Relaxed point defects in ZnGa4Sb4Te (R3m)

Each is one defect in a periodic cell, named by the atoms that it adds and removes. Nearby atoms may have rearranged, and its site needn't be the most stable one. Unless it was free, the lattice is the bulk crystal's, which may come from another functional.

Te in place of one Sb atom (Ga64Sb63Te17Zn16, charge +1), relaxed in r2SCAN:
160
Lattice="-17.3322 0 0 -8.6661 -15.0101 0 -8.6661 5.0034 17.7261" pbc="T T T"
Zn -19.496 -11.251 0.011
Zn -15.168 -11.256 0.008
Zn -23.82 -11.248 0.016
Zn -10.848 -11.249 0.019
Zn -21.659 -7.508 0.009
Zn -17.334 -7.511 0.011
Zn -12.996 -7.509 0.01
Zn -8.671 -7.503 0.013
Zn -19.499 -3.768 0.017
Zn -15.16 -3.764 0.019
Zn -10.83 -3.753 0.01
Zn -6.504 -3.749 0.013
Zn -12.986 0.004 0.018
Zn -8.66 0 0.009
Zn -4.346 0.006 0.018
Zn -17.333 0 0.085
Te -21.663 -12.508 0.968
Te -17.332 -12.512 0.965
Te -13.004 -12.509 0.972
Te -8.666 -12.502 0.953
Te -19.499 -8.756 0.971
Te -15.163 -8.758 0.965
Te -10.834 -8.757 0.973
Te -6.499 -8.752 0.968
Te -17.33 -5.009 0.968
Te -12.994 -5.009 0.97
Te -8.666 -5.005 0.974
Te -4.337 -5.008 0.968
Te -15.159 -1.256 0.954
Te -10.826 -1.254 0.968
Te -6.5 -1.252 0.972
Te -2.173 -1.258 0.955
Ga -25.998 -12.514 3.627
Ga -21.664 -12.507 3.631
Ga -17.334 -12.507 3.623
Ga -13.003 -12.508 3.634
Ga -23.833 -8.756 3.627
Ga -19.5 -8.756 3.629
Ga -15.168 -8.758 3.624
Ga -10.834 -8.756 3.633
Ga -21.667 -5.003 3.627
Ga -17.333 -5.007 3.631
Ga -12.998 -5.005 3.63
Ga -8.666 -5.004 3.636
Ga -19.494 -1.251 3.629
Ga -10.832 -1.253 3.629
Ga -6.502 -1.252 3.632
Ga -15.169 -1.25 3.63
Sb -25.998 -10.009 4.488
Sb -21.667 -10.005 4.494
Sb -17.333 -10.006 4.492
Sb -13 -10.005 4.493
Sb -23.83 -6.255 4.497
Sb -19.5 -6.253 4.493
Sb -15.164 -6.255 4.493
Sb -10.832 -6.254 4.498
Sb -21.663 -2.5 4.488
Sb -17.331 -2.502 4.492
Sb -13 -2.501 4.488
Sb -8.666 -2.501 4.499
Sb -19.499 1.251 4.491
Sb -15.165 1.251 4.491
Sb -10.832 1.251 4.493
Sb -6.502 1.252 4.493
Ga -25.998 -10.009 7.157
Ga -21.669 -10.004 7.161
Ga -17.333 -10.007 7.158
Ga -13 -10.004 7.16
Ga -23.833 -6.255 7.165
Ga -19.504 -6.253 7.159
Ga -15.163 -6.255 7.161
Ga -10.835 -6.254 7.166
Ga -21.664 -2.502 7.157
Ga -17.335 -2.5 7.162
Ga -13.001 -2.502 7.157
Ga -8.668 -2.501 7.166
Ga -19.498 1.249 7.161
Ga -10.832 1.248 7.16
Ga -6.504 1.249 7.16
Ga -15.17 1.251 7.161
Sb -28.165 -11.256 8.037
Sb -23.833 -11.257 8.04
Sb -19.501 -11.257 8.035
Sb -15.166 -11.257 8.036
Sb -25.999 -7.506 8.038
Sb -21.666 -7.504 8.045
Sb -17.334 -7.502 8.035
Sb -13 -7.505 8.047
Sb -23.831 -3.751 8.038
Sb -19.5 -3.752 8.039
Sb -15.167 -3.752 8.036
Sb -10.834 -3.752 8.04
Sb -21.667 0 8.036
Sb -17.333 0.001 8.043
Sb -13 0 8.036
Sb -8.667 0.001 8.047
Ga -28.16 -11.257 10.701
Ga -23.835 -11.256 10.705
Ga -19.512 -11.265 10.698
Ga -15.152 -11.266 10.698
Ga -25.997 -7.502 10.703
Ga -21.676 -7.499 10.71
Ga -17.334 -7.491 10.698
Ga -12.988 -7.499 10.712
Ga -23.836 -3.757 10.702
Ga -19.503 -3.752 10.704
Ga -15.163 -3.753 10.7
Ga -10.83 -3.755 10.704
Ga -21.664 -0.005 10.701
Ga -17.332 -0.002 10.71
Ga -12.999 -0.006 10.7
Ga -8.667 -0.013 10.712
Sb -28.16 -8.757 11.586
Sb -23.834 -8.756 11.585
Sb -19.494 -8.758 11.565
Sb -15.173 -8.759 11.562
Sb -25.999 -5.003 11.586
Sb -21.668 -5 11.584
Sb -17.333 -4.996 11.577
Sb -12.998 -4.999 11.585
Sb -23.829 -1.255 11.585
Sb -19.499 -1.251 11.583
Sb -15.163 -1.253 11.584
Sb -10.835 -1.254 11.585
Sb -21.657 2.498 11.578
Sb -17.331 2.502 11.584
Sb -13.005 2.497 11.577
Sb -8.666 2.51 11.564
Ga -28.158 -8.751 14.246
Ga -23.839 -8.752 14.245
Ga -19.593 -8.7 14.215
Ga -15.072 -8.703 14.213
Ga -26 -5.005 14.248
Ga -21.677 -5 14.243
Ga -17.336 -4.987 14.234
Ga -12.993 -5.002 14.244
Ga -23.833 -1.262 14.245
Ga -19.5 -1.253 14.245
Ga -15.164 -1.252 14.248
Ga -10.831 -1.262 14.244
Ga -8.662 2.396 14.215
Ga -21.649 2.492 14.235
Ga -17.331 2.503 14.246
Ga -13.01 2.491 14.235
Sb -30.317 -10.026 15.14
Sb -25.997 -10.01 15.132
Sb -21.679 -10.026 15.14
Te -17.334 -10.008 15.12
Sb -28.166 -6.254 15.133
Sb -23.832 -6.254 15.131
Sb -19.493 -6.23 15.142
Sb -15.178 -6.232 15.14
Sb -25.998 -2.503 15.132
Sb -21.662 -2.501 15.132
Sb -17.331 -2.495 15.135
Sb -13.001 -2.501 15.131
Sb -23.807 1.246 15.141
Sb -19.49 1.247 15.132
Sb -15.168 1.249 15.134
Sb -10.85 1.245 15.14

Sb in place of one Ga atom (Ga63Sb65Te16Zn16, charge +2), relaxed in r2SCAN:
160
Lattice="-17.3322 0 0 -8.6661 -15.0101 0 -8.6661 5.0034 17.7261" pbc="T T T"
Zn -23.831 -11.255 0.008
Zn -10.827 -11.252 0.011
Zn -12.984 -7.501 0.015
Zn -8.668 -7.499 0.008
Zn -4.342 -7.501 0.018
Zn -19.501 -3.753 0.011
Zn -15.152 -3.752 0.01
Zn -10.828 -3.754 0.004
Zn -6.503 -3.753 0.008
Zn -17.324 -0.002 0.009
Zn -12.99 -0.009 0.012
Zn -8.661 -0.015 0.016
Zn -4.334 -0.009 0.014
Zn -19.493 -11.253 0.082
Zn -15.18 -11.257 0.081
Zn -17.334 -7.51 0.082
Te -21.668 -12.516 0.964
Te -17.335 -12.523 0.973
Te -12.995 -12.514 0.961
Te -8.663 -12.512 0.958
Te -19.505 -8.754 0.971
Te -15.158 -8.754 0.965
Te -10.83 -8.758 0.963
Te -6.501 -8.759 0.958
Te -17.328 -4.998 0.965
Te -12.993 -5.009 0.96
Te -8.666 -5.004 0.962
Te -4.332 -5.005 0.959
Te -15.159 -1.254 0.961
Te -10.826 -1.256 0.962
Te -6.497 -1.255 0.964
Te -2.161 -1.253 0.958
Ga -26 -12.506 3.617
Ga -21.665 -12.507 3.631
Ga -17.332 -12.511 3.646
Ga -13.001 -12.508 3.628
Ga -23.832 -8.759 3.618
Ga -19.497 -8.757 3.645
Ga -15.166 -8.757 3.64
Ga -10.832 -8.757 3.623
Ga -21.663 -5.003 3.62
Ga -17.333 -5.004 3.632
Ga -13 -5.002 3.62
Ga -8.665 -5.004 3.62
Ga -19.501 -1.251 3.618
Ga -10.835 -1.252 3.62
Ga -6.498 -1.252 3.624
Ga -15.167 -1.25 3.62
Sb -25.997 -10.006 4.481
Sb -21.667 -10.006 4.487
Sb -17.33 -10.007 4.496
Sb -12.997 -10.006 4.486
Sb -23.829 -6.255 4.478
Sb -19.499 -6.252 4.487
Sb -15.164 -6.252 4.486
Sb -10.833 -6.253 4.478
Sb -21.664 -2.502 4.48
Sb -17.333 -2.498 4.479
Sb -13.001 -2.5 4.479
Sb -8.666 -2.5 4.478
Sb -10.834 1.249 4.487
Sb -6.496 1.249 4.488
Sb -19.498 1.251 4.477
Sb -15.168 1.253 4.477
Ga -25.998 -10.021 7.144
Ga -23.823 -6.259 7.142
Ga -10.839 -6.259 7.142
Ga -21.653 -2.494 7.144
Ga -17.332 -2.495 7.143
Ga -13.013 -2.493 7.142
Ga -8.666 -2.494 7.142
Ga -19.494 1.247 7.142
Ga -15.172 1.247 7.141
Ga -21.666 -10.011 7.153
Ga -17.33 -10.008 7.162
Ga -12.999 -10.01 7.153
Ga -19.494 -6.252 7.153
Ga -15.167 -6.253 7.152
Ga -10.835 1.251 7.153
Ga -6.497 1.252 7.153
Sb -28.165 -11.262 8.023
Sb -23.83 -11.263 8.023
Sb -19.498 -11.258 8.029
Sb -15.163 -11.258 8.033
Sb -25.997 -7.508 8.009
Sb -21.661 -7.506 8.024
Sb -17.33 -7.504 8.03
Sb -13 -7.506 8.025
Sb -23.828 -3.75 8.007
Sb -15.17 -3.75 8.023
Sb -19.494 -3.75 8.025
Sb -10.837 -3.75 8.008
Sb -21.661 0.004 8.024
Sb -17.333 0.001 8.027
Sb -13.003 0.005 8.021
Sb -8.666 0.003 8.024
Ga -28.163 -11.28 10.683
Ga -23.833 -11.282 10.683
Ga -19.501 -11.261 10.689
Ga -15.159 -11.26 10.694
Ga -25.995 -7.589 10.67
Ga -21.645 -7.516 10.682
Ga -17.33 -7.502 10.691
Ga -13.013 -7.512 10.683
Ga -23.76 -3.713 10.668
Ga -19.481 -3.742 10.686
Ga -15.187 -3.74 10.683
Ga -10.905 -3.71 10.668
Ga -21.648 0.009 10.684
Ga -17.338 0.001 10.69
Ga -13.025 0.01 10.681
Ga -8.669 0.019 10.682
Sb -25.999 -5.003 11.387
Sb -10.843 -1.223 11.549
Sb -28.18 -8.771 11.554
Sb -23.811 -8.773 11.552
Sb -19.489 -8.761 11.571
Sb -15.169 -8.758 11.571
Sb -21.642 -5.012 11.555
Sb -17.332 -5.005 11.575
Sb -13.024 -5.007 11.552
Sb -23.83 -1.227 11.554
Sb -19.498 -1.249 11.574
Sb -15.173 -1.247 11.572
Sb -21.663 2.502 11.575
Sb -17.332 2.499 11.574
Sb -12.996 2.503 11.571
Sb -8.665 2.511 11.57
Ga -28.153 -8.834 14.202
Ga -23.835 -8.846 14.199
Ga -19.488 -8.76 14.228
Ga -15.167 -8.759 14.228
Sb -25.994 -4.996 14.236
Ga -21.596 -4.963 14.203
Ga -17.33 -4.991 14.233
Ga -13.064 -4.955 14.2
Ga -23.766 -1.213 14.202
Ga -19.488 -1.244 14.232
Ga -15.188 -1.241 14.23
Ga -10.918 -1.216 14.195
Ga -21.65 2.497 14.233
Ga -17.332 2.481 14.231
Ga -13.012 2.493 14.229
Ga -8.664 2.507 14.226
Sb -30.337 -10.008 15.131
Sb -25.996 -10.031 15.136
Sb -21.645 -10.013 15.133
Sb -17.326 -10.008 15.127
Sb -19.482 -6.264 15.13
Sb -15.171 -6.262 15.127
Sb -21.653 -2.493 15.134
Sb -17.335 -2.501 15.13
Sb -13.025 -2.489 15.138
Sb -19.495 1.248 15.128
Sb -15.165 1.25 15.13
Sb -23.83 1.27 15.129
Sb -10.829 1.266 15.13
Sb -23.678 -6.354 15.177
Sb -28.311 -6.338 15.178
Sb -26.011 -2.316 15.178

Ga in place of one Zn atom (Ga65Sb64Te16Zn15, charge +1), relaxed in r2SCAN:
160
Lattice="-17.3322 0 0 -8.6661 -15.0101 0 -8.6661 5.0034 17.7261" pbc="T T T"
Zn -19.488 -11.251 0.001
Zn -21.658 -7.506 0.007
Zn -17.332 -7.515 0.001
Zn -12.996 -7.51 0.006
Zn -8.667 -7.503 0.007
Zn -10.833 -3.751 0.003
Zn -6.5 -3.75 0.006
Zn -8.661 0.001 0.006
Te -21.66 -12.505 0.966
Te -17.33 -12.511 0.964
Te -13.009 -12.505 0.969
Te -8.669 -12.514 0.964
Te -19.497 -8.758 0.969
Te -15.163 -8.756 0.965
Te -10.827 -8.769 0.963
Te -6.501 -8.766 0.96
Te -17.332 -5.011 0.965
Te -13.004 -5.001 0.96
Te -8.667 -5.003 0.963
Te -4.326 -4.997 0.961
Te -15.167 -1.252 0.96
Te -10.839 -1.249 0.96
Te -6.486 -1.25 0.963
Te -2.161 -1.246 0.966
Ga -21.658 -12.502 3.626
Ga -17.335 -12.505 3.62
Ga -13.01 -12.503 3.629
Ga -23.832 -8.758 3.617
Ga -19.498 -8.758 3.624
Ga -15.171 -8.759 3.62
Ga -10.835 -8.758 3.621
Ga -21.663 -5.006 3.618
Ga -17.335 -5.016 3.626
Ga -13.003 -5.006 3.617
Ga -8.668 -5.003 3.621
Ga -10.835 -1.251 3.617
Ga -6.499 -1.249 3.621
Ga -26 -12.529 3.661
Ga -19.483 -1.242 3.661
Ga -15.182 -1.244 3.657
Sb -25.998 -10.01 4.476
Sb -21.666 -10.003 4.489
Sb -17.333 -10.007 4.49
Sb -13.001 -10.002 4.49
Sb -23.83 -6.255 4.481
Sb -19.502 -6.256 4.49
Sb -15.164 -6.256 4.488
Sb -10.835 -6.254 4.482
Sb -21.662 -2.501 4.477
Sb -17.331 -2.516 4.503
Sb -13.003 -2.501 4.476
Sb -8.666 -2.499 4.482
Sb -10.831 1.248 4.487
Sb -19.511 1.258 4.505
Sb -15.155 1.256 4.502
Sb -6.504 1.251 4.489
Ga -25.998 -10.011 7.149
Ga -23.832 -6.255 7.149
Ga -21.663 -2.5 7.149
Ga -13.003 -2.501 7.149
Ga -21.668 -10.004 7.157
Ga -17.333 -10.007 7.156
Ga -13.003 -10.004 7.158
Ga -19.503 -6.256 7.157
Ga -15.165 -6.257 7.157
Ga -10.837 -6.254 7.15
Ga -17.335 -2.502 7.173
Ga -8.67 -2.499 7.151
Ga -19.5 1.251 7.175
Ga -15.168 1.252 7.172
Ga -10.832 1.25 7.156
Ga -6.505 1.251 7.157
Sb -28.165 -11.253 8.032
Sb -23.832 -11.254 8.035
Sb -19.5 -11.257 8.033
Sb -15.166 -11.257 8.036
Sb -26 -7.505 8.024
Sb -21.667 -7.504 8.037
Sb -17.334 -7.504 8.033
Sb -12.999 -7.504 8.038
Sb -23.832 -3.75 8.024
Sb -19.502 -3.754 8.035
Sb -15.164 -3.754 8.034
Sb -10.835 -3.751 8.027
Sb -21.669 -0.001 8.033
Sb -17.332 0 8.044
Sb -12.998 -0.001 8.033
Sb -8.667 0.001 8.039
Ga -28.163 -11.259 10.698
Ga -23.835 -11.257 10.701
Ga -19.503 -11.259 10.698
Ga -15.162 -11.26 10.702
Ga -26 -7.503 10.692
Ga -21.674 -7.501 10.704
Ga -17.334 -7.501 10.699
Ga -12.995 -7.502 10.706
Ga -23.836 -3.754 10.691
Ga -19.501 -3.751 10.7
Ga -15.165 -3.753 10.699
Ga -10.833 -3.753 10.696
Ga -21.664 -0.003 10.699
Ga -17.333 -0.001 10.711
Ga -13 -0.002 10.699
Ga -8.668 -0.005 10.707
Sb -28.162 -8.757 11.576
Sb -23.836 -8.755 11.574
Sb -19.499 -8.756 11.575
Sb -15.168 -8.756 11.575
Sb -26 -5.003 11.572
Sb -21.668 -4.998 11.574
Sb -17.333 -5.001 11.572
Sb -12.999 -5.001 11.577
Sb -23.829 -1.253 11.576
Sb -19.5 -1.252 11.58
Sb -15.165 -1.252 11.581
Sb -10.835 -1.252 11.577
Sb -21.662 2.5 11.573
Sb -17.332 2.503 11.58
Sb -13.001 2.501 11.572
Sb -8.667 2.505 11.575
Ga -28.152 -8.75 14.239
Ga -23.849 -8.75 14.236
Ga -19.543 -8.73 14.24
Ga -15.124 -8.731 14.238
Ga -26.001 -5.003 14.237
Ga -21.68 -4.994 14.235
Ga -17.337 -4.992 14.234
Ga -12.991 -4.995 14.24
Ga -23.832 -1.267 14.238
Ga -19.501 -1.251 14.244
Ga -15.164 -1.252 14.246
Ga -10.836 -1.263 14.239
Ga -21.655 2.496 14.234
Ga -17.332 2.502 14.243
Ga -13.009 2.498 14.234
Ga -8.667 2.452 14.24
Sb -30.316 -10.012 15.113
Sb -25.999 -10.011 15.129
Sb -21.683 -10.009 15.113
Sb -17.333 -10.006 15.054
Sb -28.164 -6.252 15.125
Sb -23.834 -6.253 15.121
Sb -19.506 -6.237 15.115
Sb -15.168 -6.238 15.113
Sb -25.999 -2.504 15.125
Sb -21.661 -2.5 15.129
Sb -17.333 -2.498 15.13
Sb -13 -2.5 15.131
Sb -23.819 1.24 15.112
Sb -19.495 1.25 15.128
Sb -10.845 1.243 15.116
Sb -15.166 1.251 15.129
Zn -30.312 -9.978 17.705
Zn -21.682 -9.976 17.707
Ga -17.329 -10.006 17.693
Zn -32.472 -6.254 17.707
Zn -19.536 -6.254 17.708
Zn -23.839 -6.248 17.723
Zn -28.151 1.232 17.711
Zn -23.844 1.221 17.704

Zn in place of one Ga atom (Ga63Sb64Te16Zn17, charge -1), relaxed in r2SCAN:
160
Lattice="-17.3322 0 0 -8.6661 -15.0101 0 -8.6661 5.0034 17.7261" pbc="T T T"
Zn -19.503 -11.253 0.017
Zn -15.163 -11.257 0.014
Zn -23.833 -11.243 0.018
Zn -10.834 -11.236 0.021
Zn -21.672 -7.501 0.019
Zn -17.336 -7.5 0.016
Zn -12.988 -7.498 0.017
Zn -8.672 -7.468 0.007
Zn -19.51 -3.757 0.018
Zn -15.147 -3.755 0.02
Zn -10.816 -3.759 0.008
Zn -6.534 -3.763 0.008
Zn -17.326 -0.002 0.018
Zn -12.983 -0.011 0.02
Zn -8.661 -0.01 0.017
Zn -4.349 -0.007 0.02
Te -21.669 -12.513 0.97
Te -17.332 -12.512 0.966
Te -12.995 -12.512 0.971
Te -8.667 -12.509 0.969
Te -19.502 -8.754 0.971
Te -15.164 -8.753 0.966
Te -10.83 -8.747 0.983
Te -6.508 -8.749 0.981
Te -17.329 -4.997 0.969
Te -12.993 -5.003 0.984
Te -8.673 -5 0.955
Te -4.343 -5.002 0.981
Te -15.161 -1.253 0.974
Te -10.827 -1.256 0.983
Te -6.502 -1.259 0.985
Te -2.166 -1.251 0.969
Ga -25.999 -12.492 3.628
Ga -21.662 -12.505 3.63
Ga -17.332 -12.509 3.624
Ga -13.005 -12.509 3.631
Ga -19.499 -8.76 3.629
Ga -15.171 -8.759 3.624
Ga -21.68 -5.033 3.65
Ga -17.334 -5.006 3.629
Zn -8.671 -5.002 3.59
Ga -19.511 -1.257 3.628
Ga -15.156 -1.257 3.634
Ga -23.823 -8.723 3.651
Ga -10.858 -8.727 3.653
Ga -12.989 -5.031 3.654
Ga -6.53 -1.252 3.655
Ga -10.801 -1.249 3.654
Sb -26.004 -9.988 4.483
Sb -21.667 -10.007 4.488
Sb -17.333 -10.009 4.492
Sb -13.009 -10.012 4.493
Sb -19.493 -6.257 4.492
Sb -15.175 -6.258 4.493
Sb -10.801 -6.23 4.476
Sb -6.537 -6.227 4.473
Sb -21.676 -2.51 4.483
Sb -17.333 -2.5 4.485
Sb -12.986 -2.508 4.485
Sb -8.666 -2.543 4.476
Sb -19.497 1.252 4.484
Sb -15.167 1.253 4.485
Sb -10.834 1.259 4.492
Sb -6.5 1.256 4.493
Ga -26 -9.998 7.147
Ga -23.816 -6.263 7.121
Ga -10.849 -6.263 7.124
Ga -21.671 -2.507 7.148
Ga -8.664 -2.485 7.123
Ga -21.666 -10.005 7.155
Ga -17.332 -10.008 7.159
Ga -13.002 -10.006 7.16
Ga -19.5 -6.254 7.158
Ga -15.166 -6.256 7.16
Ga -17.332 -2.501 7.154
Ga -12.991 -2.506 7.151
Ga -19.498 1.25 7.154
Ga -15.167 1.252 7.153
Ga -10.832 1.25 7.159
Ga -6.502 1.25 7.16
Sb -28.162 -11.257 8.034
Sb -23.836 -11.255 8.035
Sb -19.499 -11.257 8.039
Sb -15.166 -11.259 8.042
Sb -25.998 -7.492 8.022
Sb -21.662 -7.505 8.046
Sb -17.333 -7.505 8.041
Sb -13.002 -7.506 8.047
Sb -23.839 -3.758 8.024
Sb -10.821 -3.758 8.026
Sb -19.499 -3.748 8.037
Sb -15.164 -3.749 8.036
Sb -21.663 -0.002 8.034
Sb -17.331 0.001 8.039
Sb -13.002 -0.002 8.036
Sb -8.666 0.003 8.046
Ga -28.165 -11.259 10.701
Ga -23.83 -11.257 10.703
Ga -19.497 -11.259 10.706
Ga -15.164 -11.26 10.708
Ga -25.997 -7.504 10.688
Ga -21.664 -7.506 10.709
Ga -17.33 -7.507 10.708
Ga -13 -7.508 10.71
Ga -23.831 -3.754 10.689
Ga -19.498 -3.754 10.705
Ga -15.165 -3.756 10.702
Ga -10.831 -3.754 10.692
Ga -21.664 0 10.701
Ga -17.332 -0.001 10.708
Ga -12.996 0.001 10.703
Ga -8.665 0.001 10.709
Sb -28.16 -8.756 11.586
Sb -23.833 -8.755 11.586
Sb -19.496 -8.757 11.591
Sb -15.165 -8.758 11.592
Sb -25.996 -5.004 11.58
Sb -21.666 -5.002 11.586
Sb -17.331 -5.005 11.586
Sb -12.996 -5.003 11.586
Sb -23.829 -1.253 11.586
Sb -19.499 -1.251 11.586
Sb -15.163 -1.252 11.584
Sb -10.831 -1.254 11.586
Sb -21.664 2.501 11.585
Sb -17.331 2.503 11.585
Sb -12.997 2.503 11.586
Sb -8.664 2.503 11.591
Ga -25.997 -5.005 14.248
Ga -28.163 -8.757 14.255
Ga -23.834 -8.757 14.253
Ga -19.499 -8.756 14.26
Ga -15.165 -8.756 14.259
Ga -21.666 -5.001 14.254
Ga -17.332 -5.004 14.252
Ga -12.999 -5.002 14.253
Ga -23.831 -1.252 14.254
Ga -19.498 -1.251 14.253
Ga -15.164 -1.252 14.253
Ga -10.835 -1.252 14.253
Ga -21.664 2.5 14.251
Ga -17.333 2.501 14.253
Ga -12.999 2.501 14.252
Ga -8.666 2.501 14.258
Sb -30.33 -10.009 15.139
Sb -25.997 -10.006 15.137
Sb -21.666 -10.007 15.139
Sb -17.331 -10.007 15.14
Sb -28.163 -6.253 15.137
Sb -23.831 -6.254 15.136
Sb -19.498 -6.252 15.14
Sb -15.165 -6.254 15.138
Sb -25.999 -2.503 15.136
Sb -21.665 -2.5 15.137
Sb -17.331 -2.506 15.129
Sb -12.997 -2.502 15.138
Sb -23.829 1.252 15.139
Sb -19.502 1.254 15.131
Sb -15.162 1.254 15.13
Sb -10.832 1.251 15.138
